Relaxed structures from a DFT study of the aqueous equilibrium [Co(NH3)5(H2O)]³⁺ ⇌ [Co(NH3)5(OH)]²⁺ + H⁺

They can include metastable forms and fragments. Learned potentials proposed many of the starting structures.

A dissolved species (1 Co, 17 H, 5 N and 1 O atoms, charge +3, singlet), relaxed in B3LYP-D4 in a continuum of water:
24
pbc="F F F"
Co -0.059 -0.009 -0.028
N -0.826 1.369 1.154
H -1.705 1.731 0.768
H -0.208 2.179 1.267
H -1.041 1.033 2.098
N 1.744 0.526 0.445
H 1.796 0.894 1.401
H 2.396 -0.265 0.404
H 2.121 1.252 -0.172
N 0.639 -1.347 -1.296
H 1.535 -1.068 -1.71
H 0.784 -2.276 -0.888
H -0.011 -1.474 -2.08
N -0.02 -1.304 1.453
H 0.694 -2.03 1.338
H -0.922 -1.786 1.533
H 0.163 -0.865 2.36
N -0.121 1.29 -1.507
H -0.007 2.261 -1.2
H -1.032 1.227 -1.972
H 0.594 1.128 -2.224
O -1.905 -0.565 -0.522
H -2.015 -1.5 -0.769
H -2.593 -0.401 0.147

A dissolved species (1 Co, 17 H, 5 N and 1 O atoms, charge +3, singlet), relaxed in B3LYP-D4 in a continuum of water:
24
pbc="F F F"
Co -0.005 -0.065 -0.009
N -1.953 -0.148 0.269
H -2.325 -1.04 -0.075
H -2.455 0.589 -0.238
H -2.24 -0.071 1.25
N 1.933 -0.059 -0.368
H 2.237 0.772 -0.886
H 2.204 -0.866 -0.942
H 2.509 -0.101 0.478
N -0.074 1.871 -0.095
H 0.804 2.299 0.219
H -0.252 2.225 -1.04
H -0.812 2.25 0.507
N -0.325 -0.218 -1.945
H 0.425 0.187 -2.514
H -0.395 -1.207 -2.201
H -1.193 0.233 -2.249
N 0.324 0.074 1.926
H 0.445 -0.857 2.339
H 1.17 0.608 2.15
H -0.442 0.526 2.434
O 0.026 -2.055 0.075
H -0.506 -2.468 0.778
H 0.9 -2.479 0.137

A dissolved species (1 Co, 17 H, 5 N and 1 O atoms, charge +3, singlet), relaxed in B3LYP-D4 in a continuum of water:
24
pbc="F F F"
Co 0.048 0.026 -0.034
N 1.319 -1.418 -0.456
H 1.915 -1.693 0.33
H 0.863 -2.275 -0.785
H 1.946 -1.112 -1.207
N -1.237 -1.286 0.587
H -1.414 -2.007 -0.121
H -0.912 -1.778 1.426
H -2.148 -0.877 0.82
N -1.175 1.519 0.364
H -0.652 2.387 0.524
H -1.844 1.715 -0.388
H -1.731 1.359 1.211
N 0.761 0.226 1.792
H 0.016 0.333 2.489
H 1.335 -0.563 2.105
H 1.349 1.063 1.865
N -0.69 -0.109 -1.854
H -0.324 0.646 -2.442
H -0.453 -0.988 -2.325
H -1.712 -0.035 -1.875
O 1.404 1.285 -0.767
H 1.108 2.183 -0.994
H 2.23 1.399 -0.265

A dissolved species (1 Co, 17 H, 5 N and 1 O atoms, charge +3, singlet), relaxed in B3LYP-D4 in a continuum of water:
24
pbc="F F F"
Co 0.047 -0.032 0.032
N -1.575 0.574 -0.84
H -1.428 0.761 -1.837
H -2.34 -0.105 -0.777
H -1.923 1.447 -0.431
N -0.574 0.68 1.763
H -1.597 0.702 1.837
H -0.248 1.63 1.963
H -0.243 0.091 2.535
N -0.782 -1.754 0.505
H -1.044 -2.317 -0.31
H -1.629 -1.656 1.072
H -0.117 -2.31 1.051
N 0.894 1.681 -0.435
H 1.879 1.686 -0.15
H 0.875 1.873 -1.442
H 0.451 2.487 0.017
N 0.689 -0.849 -1.644
H 1.26 -0.223 -2.22
H -0.078 -1.174 -2.242
H 1.267 -1.673 -1.447
O 1.709 -0.651 0.94
H 2.493 -0.763 0.374
H 2.015 -0.106 1.686

A dissolved species (1 Co, 17 H, 5 N and 1 O atoms, charge +3, singlet), relaxed in B3LYP-D4 in a continuum of water:
24
pbc="F F F"
Co 0.059 -0.012 0.027
N -0.254 -1.91 -0.399
H -1.227 -2.194 -0.245
H 0.318 -2.518 0.197
H -0.028 -2.16 -1.367
N 0.48 0.388 -1.854
H 0.002 -0.235 -2.512
H 0.224 1.342 -2.129
H 1.485 0.288 -2.029
N -1.797 0.402 -0.34
H -2.159 -0.148 -1.127
H -2.414 0.214 0.457
H -1.93 1.387 -0.59
N -0.337 -0.411 1.912
H -0.965 -1.21 2.04
H 0.537 -0.636 2.399
H -0.765 0.376 2.411
N 0.414 1.854 0.55
H 0.63 2.475 -0.236
H 1.215 1.902 1.189
H -0.378 2.278 1.045
O 1.969 -0.429 0.411
H 2.619 0.235 0.124
H 2.304 -1.276 0.068

A dissolved species (1 Co, 17 H, 5 N and 1 O atoms, charge +3, singlet), relaxed in B3LYP-D4 in a continuum of water:
24
pbc="F F F"
Co -0.011 -0.054 -0.042
N 1.171 1.276 -0.888
H 2.166 1.12 -0.698
H 0.966 2.233 -0.582
H 1.062 1.268 -1.907
N 1.547 -1.21 0.287
H 1.334 -2.038 0.852
H 1.927 -1.556 -0.6
H 2.312 -0.722 0.765
N 0.207 0.776 1.696
H 0.581 0.117 2.388
H -0.684 1.117 2.072
H 0.846 1.578 1.68
N -1.21 -1.38 0.781
H -0.771 -1.894 1.552
H -2.068 -0.971 1.163
H -1.495 -2.078 0.086
N -1.527 1.131 -0.469
H -2.44 0.762 -0.188
H -1.579 1.295 -1.48
H -1.44 2.054 -0.032
O -0.25 -1.022 -1.764
H -1.09 -0.884 -2.235
H 0.446 -0.918 -2.436

A dissolved species (1 Co, 17 H, 5 N and 1 O atoms, charge +3, quintet), relaxed in B3LYP-D4 in a continuum of water:
24
pbc="F F F"
Co -0.061 -0.027 -0.039
N 1.202 -1.517 -0.856
H 1.521 -1.238 -1.79
H 2.036 -1.674 -0.282
H 0.728 -2.419 -0.962
N 1.361 1.403 -0.708
H 1.116 1.751 -1.64
H 2.303 1.006 -0.766
H 1.417 2.215 -0.085
N -1.23 1.615 0.555
H -1.466 2.208 -0.248
H -0.764 2.207 1.25
H -2.112 1.295 0.968
N -1.39 -1.528 0.586
H -0.926 -2.285 1.098
H -1.869 -1.945 -0.218
H -2.107 -1.137 1.206
N 0.822 -0.094 1.863
H 1.32 -0.979 2.003
H 0.126 -0.012 2.611
H 1.503 0.661 1.995
O -1.028 -0.038 -1.886
H -0.558 0.251 -2.687
H -1.943 0.281 -1.967

A dissolved species (1 Co, 17 H, 5 N and 1 O atoms, charge +3, quintet), relaxed in B3LYP-D4 in a continuum of water:
24
pbc="F F F"
Co -0.011 0.061 -0.037
N 1.908 -0.125 -0.91
H 1.849 -0.596 -1.819
H 2.552 -0.668 -0.327
H 2.341 0.788 -1.077
N -2.005 0.17 0.625
H -2.651 0.196 -0.171
H -2.275 -0.622 1.217
H -2.157 1.025 1.17
N -0.53 -1.803 -0.907
H -1.182 -2.337 -0.323
H -0.978 -1.669 -1.819
H 0.294 -2.394 -1.053
N 0.61 1.887 0.793
H -0.062 2.218 1.493
H 0.678 2.607 0.066
H 1.523 1.825 1.254
N 0.537 -0.877 1.759
H 0.115 -0.419 2.574
H 1.554 -0.853 1.888
H 0.254 -1.862 1.78
O -0.533 1.096 -1.772
H -1.285 1.712 -1.773
H -0.545 0.638 -2.63

A dissolved species (1 Co, 17 H, 5 N and 1 O atoms, charge +3, quintet), relaxed in B3LYP-D4 in a continuum of water:
24
pbc="F F F"
Co -0.024 -0.012 0.071
N -1.97 -0.752 0.34
H -2.545 -0.705 -0.507
H -1.937 -1.735 0.631
H -2.458 -0.233 1.077
N -0.913 1.847 -0.42
H -0.295 2.438 -0.984
H -1.783 1.734 -0.951
H -1.142 2.366 0.434
N 1.853 0.966 -0.118
H 2.631 0.422 0.266
H 1.841 1.861 0.382
H 2.078 1.169 -1.097
N -0.054 -0.639 -1.933
H -0.404 -1.598 -2.027
H 0.884 -0.613 -2.346
H -0.653 -0.037 -2.506
N 1.011 -1.779 0.534
H 1.465 -1.71 1.451
H 1.735 -2.007 -0.154
H 0.364 -2.574 0.57
O -0.062 0.524 2.081
H -0.136 -0.156 2.772
H 0.512 1.224 2.434

A dissolved species (1 Co, 17 H, 5 N and 1 O atoms, charge +3, quintet), relaxed in B3LYP-D4 in a continuum of water:
24
pbc="F F F"
Co 0.049 -0.016 -0.058
N 0.485 1.989 -0.513
H -0.08 2.656 0.023
H 1.471 2.204 -0.33
H 0.313 2.173 -1.507
N -0.169 -2.03 0.559
H -1.059 -2.198 1.038
H -0.119 -2.683 -0.229
H 0.581 -2.292 1.208
N -0.585 -0.588 -1.975
H 0.14 -1.136 -2.448
H -1.442 -1.15 -1.961
H -0.775 0.239 -2.551
N 0.641 0.417 1.935
H 1.639 0.225 2.064
H 0.126 -0.156 2.611
H 0.483 1.396 2.192
N -1.933 0.523 0.376
H -1.993 1.08 1.234
H -2.521 -0.306 0.511
H -2.351 1.077 -0.378
O 1.988 -0.549 -0.606
H 2.628 -0.856 0.058
H 2.485 -0.018 -1.251

A dissolved species (1 Co, 17 H, 5 N and 1 O atoms, charge +3, quintet), relaxed in B3LYP-D4 in a continuum of water:
24
pbc="F F F"
Co -0.038 0.044 -0.055
N -1.607 -0.649 1.189
H -2.347 0.057 1.254
H -1.282 -0.846 2.14
H -2.037 -1.51 0.835
N 0.739 0.978 1.688
H 1.153 0.295 2.331
H 1.459 1.677 1.482
H -0.005 1.463 2.2
N -1.041 -0.835 -1.676
H -1.962 -0.406 -1.81
H -1.18 -1.844 -1.568
H -0.509 -0.692 -2.541
N 1.055 -1.726 0.228
H 1.468 -2.064 -0.646
H 1.819 -1.59 0.898
H 0.461 -2.477 0.596
N 1.608 0.815 -1.105
H 2.502 0.603 -0.652
H 1.539 1.834 -1.195
H 1.644 0.422 -2.052
O -1.141 1.768 -0.454
H -1.035 2.224 -1.306
H -1.263 2.459 0.219

A dissolved species (1 Co, 17 H, 5 N and 1 O atoms, charge +3, quintet), relaxed in B3LYP-D4 in a continuum of water:
24
pbc="F F F"
Co -0.069 -0.012 -0.013
N -0.537 -2.056 0.134
H -1.479 -2.191 0.515
H -0.517 -2.496 -0.792
H 0.115 -2.576 0.73
N -0.03 0.109 -2.111
H -0.149 -0.822 -2.525
H -0.795 0.698 -2.456
H 0.847 0.495 -2.475
N 0.366 2.066 0.058
H 1.081 2.264 0.765
H -0.467 2.609 0.304
H 0.716 2.435 -0.832
N -0.182 0.019 2.102
H -0.013 0.949 2.497
H -1.115 -0.275 2.408
H 0.497 -0.619 2.531
N 1.974 -0.491 -0.045
H 2.173 -1.256 -0.699
H 2.303 -0.786 0.88
H 2.546 0.31 -0.328
O -2.119 0.369 -0.048
H -2.48 1.246 0.169
H -2.666 0.011 -0.767

A dissolved species (1 Co, 17 H, 5 N and 1 O atoms, charge +3, quintet), relaxed in B3LYP-D4 in a continuum of water:
24
pbc="F F F"
Co -0.093 -0.002 0.052
N 1.579 0.078 -1.242
H 1.309 0.026 -2.23
H 2.219 -0.704 -1.068
H 2.114 0.943 -1.119
N -1.343 0.29 -1.616
H -1.273 -0.478 -2.292
H -2.317 0.343 -1.302
H -1.128 1.159 -2.117
N -0.114 2.095 0.335
H 0.2 2.349 1.277
H -1.058 2.481 0.226
H 0.493 2.587 -0.328
N 1.318 -0.266 1.589
H 0.84 -0.371 2.489
H 1.895 -1.101 1.442
H 1.953 0.536 1.663
N -0.279 -2.093 -0.222
H 0.29 -2.438 -1.001
H -1.25 -2.358 -0.416
H 0.006 -2.615 0.613
O -1.657 -0.098 1.395
H -1.767 0.581 2.083
H -1.937 -0.941 1.791

A dissolved species with 12 outer waters (1 Co, 41 H, 5 N and 13 O atoms, charge +3, singlet), relaxed in B3LYP-D4 in a continuum of water:
60
pbc="F F F"
Co 0.67 -0.118 -0.568
N -1.285 -0.269 -0.35
H -1.625 -1.166 -0.705
H -1.766 0.465 -0.88
H -1.624 -0.187 0.617
N 2.617 0.053 -0.839
H 2.823 0.733 -1.581
H 3.054 -0.839 -1.094
H 3.077 0.403 0.009
N 0.666 1.742 -0.007
H 1.45 1.909 0.637
H 0.779 2.388 -0.794
H -0.203 2.021 0.474
N 0.346 0.374 -2.443
H 1.144 0.857 -2.873
H 0.153 -0.47 -2.986
H -0.46 1 -2.54
N 0.928 -0.669 1.31
H 0.536 -1.603 1.453
H 1.91 -0.708 1.592
H 0.456 -0.046 1.971
O 0.692 -2.013 -1.13
H 0.217 -2.6 -0.475
H 1.598 -2.398 -1.248
O -3.175 -3.213 -0.521
H -3.699 -2.466 -0.191
H -3.127 -3.074 -1.48
O 3.222 -2.871 -1.47
H 3.411 -3.293 -2.323
H 3.558 -3.49 -0.802
O -2.01 2.46 -1.67
H -2.123 2.602 -0.698
H -2.849 2.731 -2.073
O -0.022 -5.952 1.103
H 0.621 -6.28 0.454
H 0.396 -6.113 1.963
O 0.281 3.792 -2.462
H -0.581 3.379 -2.21
H 0.304 4.642 -1.998
O 3.18 1.698 1.638
H 3.833 2.414 1.604
H 3.15 1.438 2.572
O -0.725 -3.328 0.707
H -1.608 -3.341 0.262
H -0.471 -4.273 0.844
O 2.597 2.323 -2.873
H 2.977 2.53 -3.739
H 1.826 2.928 -2.772
O -2.67 0.205 2.381
H -2.27 -0.651 2.68
H -3.616 0.019 2.285
O -1.958 2.584 1.065
H -2.243 1.809 1.594
H -2.107 3.381 1.623
O -1.611 -2.207 3.101
H -1.26 -2.645 2.29
H -0.853 -2.141 3.7
O -2.385 4.845 2.609
H -2.51 5.643 2.072
H -1.633 5.057 3.184

A dissolved species (1 Co, 16 H, 5 N and 1 O atoms, charge +2, singlet), relaxed in B3LYP-D4 in a continuum of water:
23
pbc="F F F"
Co 0.051 -0.179 0.013
N -1.044 -0.483 -1.6
H -0.82 0.163 -2.362
H -2.053 -0.401 -1.443
H -0.874 -1.43 -1.95
N 1.183 0.093 1.605
H 0.674 0.44 2.423
H 1.579 -0.816 1.86
H 1.964 0.739 1.457
N 1.664 -0.056 -1.115
H 2.333 0.657 -0.81
H 1.472 0.133 -2.103
H 2.138 -0.962 -1.072
N -1.514 -0.358 1.201
H -2.393 -0.548 0.713
H -1.364 -1.143 1.842
H -1.678 0.471 1.78
N -0.271 1.777 -0.152
H 0.242 2.197 -0.932
H -1.261 1.986 -0.312
H 0.001 2.297 0.688
O 0.4 -2.042 0.162
H -0.431 -2.536 0.106

A dissolved species (1 Co, 16 H, 5 N and 1 O atoms, charge +2, singlet), relaxed in B3LYP-D4 in a continuum of water:
23
pbc="F F F"
Co 0.048 0.181 0.022
N -1.768 0.608 -0.624
H -2.031 0.091 -1.468
H -2.501 0.419 0.066
H -1.827 1.604 -0.85
N 0.69 -0.034 -1.833
H 1.087 -0.961 -2.014
H 1.43 0.648 -2.022
H -0.031 0.116 -2.546
N 1.877 -0.22 0.643
H 2.381 0.67 0.694
H 2.403 -0.833 0.014
H 1.924 -0.652 1.571
N -0.461 -1.738 0.126
H 0.263 -2.321 0.555
H -1.311 -1.88 0.68
H -0.65 -2.143 -0.796
N -0.523 0.447 1.891
H -0.028 -0.142 2.568
H -0.327 1.422 2.134
H -1.522 0.291 2.054
O 0.526 2.022 0.003
H 0.351 2.406 -0.868

A dissolved species (1 Co, 16 H, 5 N and 1 O atoms, charge +2, singlet), relaxed in B3LYP-D4 in a continuum of water:
23
pbc="F F F"
Co -0.113 0.134 0.05
N -1.491 -1.254 0.32
H -2.401 -0.802 0.447
H -1.583 -1.888 -0.48
H -1.338 -1.849 1.138
N 1.166 -1.203 -0.683
H 0.741 -2.122 -0.836
H 1.543 -0.907 -1.588
H 1.974 -1.359 -0.074
N 1.224 1.557 -0.227
H 0.789 2.441 0.053
H 2.073 1.445 0.335
H 1.533 1.662 -1.198
N -0.837 0.441 -1.758
H -1.23 -0.396 -2.198
H -0.161 0.825 -2.425
H -1.596 1.122 -1.668
N 0.585 -0.107 1.882
H 0.424 0.751 2.419
H 1.593 -0.29 1.913
H 0.139 -0.866 2.405
O -1.312 1.473 0.671
H -1.721 1.192 1.502

A dissolved species (1 Co, 16 H, 5 N and 1 O atoms, charge +2, singlet), relaxed in B3LYP-D4 in a continuum of water:
23
pbc="F F F"
Co -0.004 0.067 0.173
N -1.781 0.75 -0.353
H -2.271 0.137 -1.011
H -1.763 1.679 -0.783
H -2.374 0.828 0.479
N -0.89 -1.518 0.945
H -0.328 -2.373 0.905
H -1.789 -1.744 0.511
H -1.072 -1.315 1.931
N 0.185 -0.843 -1.585
H 1.133 -1.192 -1.752
H -0.442 -1.647 -1.684
H -0.032 -0.212 -2.364
N 0.91 1.658 -0.552
H 1.221 2.248 0.225
H 1.742 1.424 -1.102
H 0.325 2.245 -1.154
N 1.739 -0.628 0.778
H 1.866 -0.328 1.749
H 2.54 -0.275 0.247
H 1.811 -1.65 0.76
O -0.164 0.907 1.871
H -0.563 1.783 1.767

A dissolved species (1 Co, 16 H, 5 N and 1 O atoms, charge +2, singlet), relaxed in B3LYP-D4 in a continuum of water:
23
pbc="F F F"
Co -0.045 0.157 0.089
N -1.945 -0.314 0.339
H -2.46 -0.445 -0.537
H -2.389 0.456 0.845
H -2.094 -1.164 0.89
N 0.379 -0.842 1.738
H 1.375 -0.874 1.974
H 0.059 -1.815 1.711
H -0.094 -0.394 2.528
N 1.839 0.682 -0.173
H 2.152 0.568 -1.142
H 1.952 1.672 0.062
H 2.505 0.163 0.405
N 0.265 -1.477 -1.003
H 0.389 -1.269 -1.999
H -0.504 -2.149 -0.941
H 1.109 -1.976 -0.707
N -0.538 1.195 -1.516
H -1.276 0.768 -2.083
H -0.881 2.104 -1.195
H 0.244 1.377 -2.151
O -0.373 1.728 1.108
H 0.332 1.849 1.761

A dissolved species (1 Co, 16 H, 5 N and 1 O atoms, charge +2, singlet), relaxed in B3LYP-D4 in a continuum of water:
23
pbc="F F F"
Co 0.002 0.02 0.188
N 1.914 -0.431 0.363
H 2.198 -0.172 1.312
H 2.518 0.08 -0.288
H 2.132 -1.424 0.24
N -1.901 0.521 0.031
H -2.093 1.13 -0.77
H -2.193 1.027 0.872
H -2.532 -0.28 -0.061
N 0.539 1.857 -0.295
H 1.126 1.895 -1.134
H 1.085 2.268 0.467
H -0.248 2.491 -0.464
N -0.478 -1.812 0.738
H -0.463 -1.84 1.761
H -1.413 -2.109 0.443
H 0.169 -2.53 0.401
N -0.012 -0.553 -1.717
H 0.827 -1.077 -1.981
H -0.078 0.235 -2.367
H -0.809 -1.163 -1.923
O 0 0.475 2.034
H -0.292 1.39 2.153

A dissolved species (1 Co, 16 H, 5 N and 1 O atoms, charge +2, quintet), relaxed in B3LYP-D4 in a continuum of water:
23
pbc="F F F"
Co -0.079 -0.283 -0.244
N 1.565 0.332 -1.482
H 1.783 -0.413 -2.149
H 2.422 0.517 -0.954
H 1.364 1.173 -2.029
N 0.484 1.307 1.136
H 0.947 0.948 1.975
H -0.334 1.835 1.454
H 1.124 1.985 0.713
N -1.567 -0.725 1.267
H -1.22 -0.599 2.222
H -1.87 -1.699 1.187
H -2.405 -0.144 1.176
N -1.302 1.267 -1.134
H -1.585 0.993 -2.078
H -2.16 1.445 -0.605
H -0.812 2.161 -1.218
N 1.316 -1.543 0.793
H 0.948 -1.912 1.673
H 2.2 -1.075 1.012
H 1.547 -2.35 0.205
O -0.708 -1.568 -1.372
H -1.66 -1.652 -1.55

A dissolved species (1 Co, 16 H, 5 N and 1 O atoms, charge +2, quintet), relaxed in B3LYP-D4 in a continuum of water:
23
pbc="F F F"
Co 0.21 -0.263 0.176
N 1.573 0.233 -1.434
H 1.665 1.242 -1.581
H 1.29 -0.174 -2.328
H 2.509 -0.123 -1.226
N -1.29 -0.432 1.702
H -0.888 -0.9 2.519
H -2.101 -0.984 1.413
H -1.644 0.473 2.025
N -1.015 1.291 -0.734
H -0.644 2.23 -0.564
H -1.073 1.176 -1.749
H -1.976 1.284 -0.382
N 1.099 1.277 1.381
H 0.415 1.938 1.759
H 1.801 1.827 0.879
H 1.572 0.85 2.182
N -0.957 -1.584 -1.085
H -0.566 -1.675 -2.026
H -1.93 -1.284 -1.194
H -0.981 -2.524 -0.68
O 1.263 -1.621 0.78
H 1.666 -2.256 0.165

A dissolved species with 12 outer waters (1 Co, 40 H, 5 N and 13 O atoms, charge +2, singlet), relaxed in B3LYP-D4 in a continuum of water:
59
pbc="F F F"
Co -0.403 0.228 -0.893
N -1.235 -0.773 -2.383
H -0.601 -0.921 -3.179
H -2.067 -0.301 -2.747
H -1.535 -1.701 -2.06
N 0.383 1.197 0.631
H -0.262 1.868 1.068
H 0.62 0.513 1.353
H 1.251 1.706 0.421
N 1.361 0.209 -1.777
H 1.709 1.154 -1.97
H 1.355 -0.299 -2.668
H 2.043 -0.249 -1.171
N -2.159 0.208 0.021
H -2.698 1.07 -0.118
H -2.739 -0.576 -0.287
H -2.044 0.098 1.03
N -0.807 1.947 -1.779
H 0.029 2.545 -1.824
H -1.124 1.821 -2.744
H -1.544 2.474 -1.294
O 0.055 -1.403 0.01
H -0.427 -2.158 -0.373
O -0.718 -1.672 2.511
H 0.114 -1.923 2.975
H -0.426 -1.521 1.557
O 1.855 3.324 -1.921
H 2.425 3.081 -1.153
H 2.464 3.555 -2.637
O 3.141 2.428 0.298
H 3.616 1.556 0.29
H 3.609 2.984 0.938
O -1.633 2.761 2.271
H -1.814 1.929 2.781
H -1.491 3.454 2.933
O 1.84 -2.346 3.406
H 2.167 -2.207 2.483
H 2.282 -1.666 3.936
O 2.477 -1.958 0.75
H 2.748 -2.788 0.331
H 1.54 -1.765 0.403
O 4.331 -0.009 0.284
H 3.66 -0.724 0.43
H 4.739 -0.216 -0.57
O -2.976 3.142 -0.06
H -3.903 3.394 0.058
H -2.59 3.088 0.848
O -2.512 -3.57 1.702
H -3.4 -3.239 1.904
H -1.89 -2.907 2.098
O -1.789 -3.397 -0.945
H -2.108 -3.514 -0.015
H -1.485 -4.273 -1.225
O -2.035 0.426 3.596
H -1.54 -0.347 3.212
H -2.96 0.14 3.639
O 0.938 -1.162 -4.433
H 1.189 -2.065 -4.683
H 0.975 -0.656 -5.26
